Relaxed surfaces of V10Cu7Mg (C2/m)

Miller indices refer to the conventional cell with roughly a = 8.6 Å, b = 8.6 Å, c = 13.1 Å, beta = 99.5°. A slab's termination, or an adsorbate's site, needn't be the most stable one. Unless it was free, the lattice is the bulk crystal's, which may come from another functional.

A (001) slab with H added as an adsorbate (14 Cu, 1 H, 2 Mg and 20 V atoms), relaxed in RPBE with the first 24 atoms held:
37
Lattice="6.0985 0 0 -0.0131 6.0985 0 0 0 26.3096" pbc="T T F"
Mg 4.564 1.531 5.826
Cu 1.478 1.6 6.209
Cu 1.552 4.537 6.215
Cu 4.488 4.617 6.209
Cu 3.005 0.063 7.487
Cu 3.066 3.026 7.506
Cu 6.029 3.094 7.487
Cu -0.01 6.095 7.468
V 1.485 1.553 9.022
V 1.502 4.587 9.025
V 4.536 4.61 9.022
V 4.565 1.531 9.059
V 3.024 0.02 10.386
V 6.083 0.016 10.386
V 3.022 3.07 10.387
V 6.072 3.074 10.386
V 1.501 1.545 11.905
V 4.55 1.545 11.905
V 1.494 4.595 11.905
V 4.543 4.595 11.905
V 3.028 0.016 13.423
V 6.078 0.02 13.423
V 3.017 3.075 13.423
V 6.076 3.07 13.423
V 4.589 1.541 14.77
V 1.448 1.55 14.79
V 1.555 4.592 14.799
V 4.496 4.603 14.802
Cu 2.999 0.2 16.347
Cu 3.026 2.891 16.338
Cu 6.057 3.164 16.277
Cu 6.084 6.028 16.289
Cu 4.385 4.609 17.515
Cu 1.64 4.566 17.552
Cu 1.337 1.58 17.748
Mg 4.728 1.542 18.044
H 0.323 1.587 19.041

A (001) slab with H added as an adsorbate (14 Cu, 1 H, 2 Mg and 20 V atoms), relaxed in RPBE with the first 24 atoms held:
37
Lattice="6.0985 0 0 -0.0131 6.0985 0 0 0 26.3096" pbc="T T F"
Mg 4.564 1.531 5.826
Cu 1.478 1.6 6.209
Cu 1.552 4.537 6.215
Cu 4.488 4.617 6.209
Cu 3.005 0.063 7.487
Cu 3.066 3.026 7.506
Cu 6.029 3.094 7.487
Cu -0.01 6.095 7.468
V 1.485 1.553 9.022
V 1.502 4.587 9.025
V 4.536 4.61 9.022
V 4.565 1.531 9.059
V 3.024 0.02 10.386
V 6.083 0.016 10.386
V 3.022 3.07 10.387
V 6.072 3.074 10.386
V 1.501 1.545 11.905
V 4.55 1.545 11.905
V 1.494 4.595 11.905
V 4.543 4.595 11.905
V 3.028 0.016 13.423
V 6.078 0.02 13.423
V 3.017 3.075 13.423
V 6.076 3.07 13.423
V 4.562 1.499 14.78
V 1.485 1.572 14.792
V 1.5 4.574 14.779
V 4.538 4.658 14.806
Cu 3.131 3.038 16.258
Cu 5.963 3.098 16.278
Cu 0.155 0.003 16.384
Cu 2.847 0.056 16.367
Cu 4.49 4.7 17.541
Cu 1.481 1.78 17.697
Cu 1.552 4.354 17.71
Mg 4.56 1.472 17.928
H 1.483 3.037 18.797

A (001) slab with H added as an adsorbate (14 Cu, 1 H, 2 Mg and 20 V atoms), relaxed in RPBE with the first 24 atoms held:
37
Lattice="6.0985 0 0 -0.0131 6.0985 0 0 0 26.3096" pbc="T T F"
Mg 4.564 1.531 5.826
Cu 1.478 1.6 6.209
Cu 1.552 4.537 6.215
Cu 4.488 4.617 6.209
Cu 3.005 0.063 7.487
Cu 3.066 3.026 7.506
Cu 6.029 3.094 7.487
Cu -0.01 6.095 7.468
V 1.485 1.553 9.022
V 1.502 4.587 9.025
V 4.536 4.61 9.022
V 4.565 1.531 9.059
V 3.024 0.02 10.386
V 6.083 0.016 10.386
V 3.022 3.07 10.387
V 6.072 3.074 10.386
V 1.501 1.545 11.905
V 4.55 1.545 11.905
V 1.494 4.595 11.905
V 4.543 4.595 11.905
V 3.028 0.016 13.423
V 6.078 0.02 13.423
V 3.017 3.075 13.423
V 6.076 3.07 13.423
V 1.55 1.535 14.796
V 4.53 1.565 14.771
V 4.554 4.545 14.796
V 1.49 4.599 14.774
Cu 5.989 0.109 16.324
Cu 0.052 2.973 16.311
Cu 3.112 6.04 16.311
Cu 2.933 3.159 16.386
Cu 1.564 1.422 17.617
Cu 4.667 4.531 17.617
Cu 1.388 4.7 17.624
Mg 4.466 1.629 17.958
H 0.217 5.869 18.087

A (001) slab (14 Cu, 2 Mg and 20 V atoms), relaxed in RPBE with the first 24 atoms held:
36
Lattice="6.0985 0 0 -0.0131 6.0985 0 0 0 26.3096" pbc="T T F"
Mg 4.564 1.531 5.826
Cu 1.478 1.6 6.209
Cu 1.552 4.537 6.215
Cu 4.488 4.617 6.209
Cu 3.005 0.063 7.487
Cu 3.066 3.026 7.506
Cu 6.029 3.094 7.487
Cu -0.01 6.095 7.468
V 1.485 1.553 9.022
V 1.502 4.587 9.025
V 4.536 4.61 9.022
V 4.565 1.531 9.059
V 3.024 0.02 10.386
V 6.083 0.016 10.386
V 3.022 3.07 10.387
V 6.072 3.074 10.386
V 1.501 1.545 11.905
V 4.55 1.545 11.905
V 1.494 4.595 11.905
V 4.543 4.595 11.905
V 3.028 0.016 13.423
V 6.078 0.02 13.423
V 3.017 3.075 13.423
V 6.076 3.07 13.423
V 1.476 1.546 14.789
V 4.571 1.544 14.752
V 1.511 4.596 14.789
V 4.53 4.597 14.791
Cu 3.036 0.092 16.311
Cu 3.042 2.998 16.307
Cu 6.057 3.12 16.337
Cu 6.062 6.07 16.34
Cu 1.458 1.556 17.602
Cu 1.595 4.584 17.593
Cu 4.449 4.599 17.6
Mg 4.584 1.543 17.984

A (001) slab with OH added as an adsorbate (14 Cu, 1 H, 2 Mg, 1 O and 20 V atoms), relaxed in RPBE with the first 24 atoms held:
38
Lattice="6.0985 0 0 -0.0131 6.0985 0 0 0 26.3096" pbc="T T F"
Mg 4.564 1.531 5.826
Cu 1.478 1.6 6.209
Cu 1.552 4.537 6.215
Cu 4.488 4.617 6.209
Cu 3.005 0.063 7.487
Cu 3.066 3.026 7.506
Cu 6.029 3.094 7.487
Cu -0.01 6.095 7.468
V 1.485 1.553 9.022
V 1.502 4.587 9.025
V 4.536 4.61 9.022
V 4.565 1.531 9.059
V 3.024 0.02 10.386
V 6.083 0.016 10.386
V 3.022 3.07 10.387
V 6.072 3.074 10.386
V 1.501 1.545 11.905
V 4.55 1.545 11.905
V 1.494 4.595 11.905
V 4.543 4.595 11.905
V 3.028 0.016 13.423
V 6.078 0.02 13.423
V 3.017 3.075 13.423
V 6.076 3.07 13.423
V 1.45 1.547 14.794
V 4.59 1.546 14.769
V 1.541 4.597 14.793
V 4.495 4.597 14.806
Cu 3.011 0.193 16.328
Cu 3.019 2.906 16.327
Cu 6.063 3.138 16.285
Cu 6.065 6.053 16.283
Cu 1.633 4.592 17.521
Cu 4.394 4.604 17.495
Cu 1.391 1.559 17.739
Mg 4.627 1.536 18.085
O 0.052 1.529 19.322
H 0.235 2.227 19.968
